Relaxed crystal structures

DyRu2Si2 (I4/mmm), relaxed in r2SCAN:
{"group": "I4/mmm", "cell": {"a": 4.16, "c": 9.519}, "sites": [["Dy", "2a", 0, 0, 0], ["Ru", "4d", 0, 0.5, 0.25], ["Si", "4e", 0, 0, 0.3676]]}

SrRuSi2 (P21/m), relaxed in r2SCAN:
{"group": "P2_1/m", "cell": {"a": 4.63, "b": 4.048, "c": 8.435, "beta": 102.95}, "sites": [["Sr", "2e", 0.082, 0.25, 0.1969], ["Ru", "2e", 0.378, 0.25, 0.611], ["Si", "2e", 0.4665, 0.25, 0.9084], ["Si", "2e", 0.8275, 0.25, 0.5063]]}

Ni3RuSi2 (P21/m), relaxed in r2SCAN:
{"group": "P2_1/m", "cell": {"a": 5.405, "b": 3.655, "c": 6.909, "beta": 89.09}, "sites": [["Ru", "2e", 0.963, 0.25, 0.8134], ["Ni", "2e", 0.4586, 0.25, 0.6832], ["Ni", "2e", 0.354, 0.25, 0.0559], ["Ni", "2e", 0.8421, 0.25, 0.4443], ["Si", "2e", 0.7533, 0.25, 0.1276], ["Si", "2e", 0.2624, 0.25, 0.377]]}

SrRuSi2 (Cmcm), relaxed in r2SCAN:
{"group": "Cmcm", "cell": {"a": 4.508, "b": 17.222, "c": 4.042}, "sites": [["Sr", "4c", 0, 0.1034, 0.25], ["Ru", "4c", 0, 0.3183, 0.25], ["Si", "4c", 0, 0.4588, 0.25], ["Si", "4c", 0, 0.7528, 0.25]]}
